Relaxed structures: P63/mmc Zn(0001) on Pm-3m MgPd(110)

12 cells of Zn(0001) on 5 of MgPd(110), with [1-210] along [1-1-2]; the film is strained by −0.4% and −2.4% in the plane and +3.2% along its normal. The learned potential PET-MAD placed the film on the substrate, for up to three pairs of terminations. DFT then relaxed up to 6 Å on each side of the interface, with the rest of the substrate held and the rest of the film rigid, and the same atoms of each slab alone.

The interface (Mg30Pd30Zn60), relaxed in r2SCAN+rVV10:
120
Lattice="-6.2844 4.4437 0 -3.1422 -8.8875 0 0 0 38.4" pbc="T T F"
Mg -3.143 -6.664 7.625
Mg -6.285 -2.22 7.625
Mg -3.143 -2.22 7.625
Mg -6.285 2.223 7.625
Mg -3.143 2.223 7.625
Pd -7.855 -4.443 7.854
Pd -4.713 -4.443 7.854
Pd -1.571 -4.443 7.854
Pd -4.713 0.001 7.854
Pd -1.571 0.001 7.854
Pd -4.713 -6.667 9.915
Pd -7.855 -2.223 9.915
Pd -4.713 -2.223 9.915
Pd -1.571 -2.223 9.915
Pd -4.713 2.221 9.915
Mg -6.284 -4.445 9.951
Mg -3.142 -4.445 9.951
Mg -6.284 -0.001 9.951
Mg -3.142 -0.001 9.951
Mg 0 -0.001 9.951
Mg -3.142 -6.666 12.135
Pd -7.856 -4.444 12.135
Pd -4.713 -4.444 12.135
Pd -1.571 -4.444 12.135
Mg -6.284 -2.222 12.135
Mg -3.142 -2.222 12.135
Pd -4.713 0 12.135
Pd -1.571 0 12.135
Mg -6.284 2.222 12.135
Mg -3.142 2.222 12.135
Pd -4.709 -6.666 14.347
Mg -6.273 -4.439 14.347
Mg -0.008 -0.004 14.346
Pd -4.716 2.224 14.343
Mg -3.138 -4.444 14.36
Pd -7.857 -2.226 14.354
Pd -4.701 -2.218 14.371
Pd -1.587 -2.228 14.365
Mg -6.29 -0.003 14.361
Mg -3.148 -0.002 14.352
Pd -7.854 -4.441 16.527
Mg -3.153 -6.662 16.593
Pd -4.696 -4.436 16.579
Pd -1.587 -4.447 16.6
Mg -6.288 -2.217 16.594
Pd -4.709 -0.003 16.576
Pd -1.585 -0.008 16.56
Mg -6.288 2.215 16.575
Mg -3.14 2.219 16.557
Mg -3.137 -2.227 16.659
Mg -3.142 -8.884 18.714
Mg -6.268 -4.433 18.721
Pd -4.774 -6.695 18.797
Mg -3.141 -4.431 18.843
Pd -7.893 -2.295 18.827
Mg -6.296 -0.009 18.766
Mg -3.161 -0.036 18.792
Pd -4.686 2.268 18.758
Pd -4.784 -2.184 18.885
Pd -1.443 -2.219 18.898
Zn -3.055 -2.121 20.936
Zn -3.473 -7.214 20.989
Zn -5.648 -5.81 21.123
Zn -7.754 -4.317 21.093
Zn -5.386 -3.246 21.202
Zn -7.428 -1.655 21.242
Zn -0.69 -1.005 21.205
Zn -5.057 -0.607 21.183
Zn -7.255 0.881 21.239
Zn -4.87 1.941 21.266
Zn -2.687 0.543 21.398
Zn -3.309 -4.695 21.538
Zn -9.2 -4.199 23.41
Zn -4.463 -1.993 23.427
Zn -4.985 -7.139 23.5
Zn -2.643 -6.091 23.546
Zn -7.103 -5.683 23.467
Zn -6.846 -3.102 23.465
Zn -2.122 -0.88 23.519
Zn -6.568 -0.509 23.491
Zn -4.225 0.603 23.535
Zn -6.315 2.099 23.5
Zn -4.776 -4.571 23.591
Zn -2.37 -3.439 23.553
Zn -3.531 -7.294 25.782
Zn -5.626 -5.812 25.782
Zn -3.269 -4.702 25.782
Zn -7.721 -4.331 25.782
Zn -5.364 -3.22 25.782
Zn -3.007 -2.109 25.782
Zn -7.459 -1.739 25.782
Zn -0.651 -0.998 25.782
Zn -5.102 -0.628 25.782
Zn -2.745 0.483 25.782
Zn -7.197 0.853 25.782
Zn -4.84 1.964 25.782
Zn -5.014 -7.171 28.139
Zn -2.657 -6.06 28.139
Zn -7.109 -5.69 28.139
Zn -4.752 -4.579 28.139
Zn -9.204 -4.208 28.139
Zn -2.395 -3.468 28.139
Zn -6.847 -3.098 28.139
Zn -4.49 -1.986 28.139
Zn -2.134 -0.876 28.139
Zn -6.585 -0.505 28.139
Zn -4.228 0.606 28.139
Zn -6.323 2.087 28.139
Zn -3.525 -7.285 30.575
Zn -5.62 -5.804 30.575
Zn -3.264 -4.693 30.575
Zn -7.715 -4.323 30.575
Zn -5.358 -3.212 30.575
Zn -3.002 -2.101 30.575
Zn -7.453 -1.73 30.575
Zn -0.645 -0.99 30.575
Zn -5.096 -0.62 30.575
Zn -2.74 0.491 30.575
Zn -7.191 0.862 30.575
Zn -4.835 1.973 30.575

The strained slab of P63/mmc Zn(0001) alone (Zn60), relaxed in r2SCAN+rVV10:
60
Lattice="-6.2844 4.4437 0 -3.1422 -8.8875 0 0 0 23.04" pbc="T T F"
Zn -3.539 -7.288 6.821
Zn -5.634 -5.807 6.821
Zn -3.277 -4.696 6.821
Zn -7.728 -4.326 6.821
Zn -5.372 -3.215 6.821
Zn -3.015 -2.104 6.821
Zn -7.466 -1.734 6.821
Zn -0.658 -0.993 6.821
Zn -5.11 -0.623 6.821
Zn -2.753 0.488 6.821
Zn -7.205 0.858 6.821
Zn -4.848 1.969 6.821
Zn -5.024 -7.168 9.23
Zn -2.667 -6.057 9.23
Zn -7.119 -5.686 9.23
Zn -4.762 -4.575 9.23
Zn -9.214 -4.205 9.23
Zn -2.406 -3.464 9.23
Zn -6.857 -3.094 9.23
Zn -4.5 -1.983 9.23
Zn -2.144 -0.872 9.23
Zn -6.595 -0.502 9.23
Zn -4.239 0.609 9.23
Zn -6.333 2.09 9.23
Zn -3.536 -7.283 11.513
Zn -5.631 -5.802 11.513
Zn -3.274 -4.691 11.513
Zn -7.725 -4.32 11.513
Zn -5.369 -3.209 11.513
Zn -3.012 -2.099 11.513
Zn -7.464 -1.728 11.513
Zn -0.655 -0.988 11.513
Zn -5.107 -0.617 11.513
Zn -2.75 0.494 11.513
Zn -7.202 0.864 11.513
Zn -4.845 1.975 11.513
Zn -5.019 -7.16 13.87
Zn -2.662 -6.049 13.87
Zn -7.114 -5.679 13.87
Zn -4.757 -4.568 13.87
Zn -9.208 -4.198 13.87
Zn -2.4 -3.457 13.87
Zn -6.852 -3.087 13.87
Zn -4.495 -1.976 13.87
Zn -2.138 -0.865 13.87
Zn -6.59 -0.495 13.87
Zn -4.233 0.616 13.87
Zn -6.328 2.098 13.87
Zn -3.53 -7.274 16.306
Zn -5.625 -5.793 16.306
Zn -3.268 -4.682 16.306
Zn -7.72 -4.312 16.306
Zn -5.363 -3.201 16.306
Zn -3.006 -2.09 16.306
Zn -7.458 -1.72 16.306
Zn -0.65 -0.979 16.306
Zn -5.101 -0.609 16.306
Zn -2.745 0.502 16.306
Zn -7.196 0.872 16.306
Zn -4.839 1.983 16.306
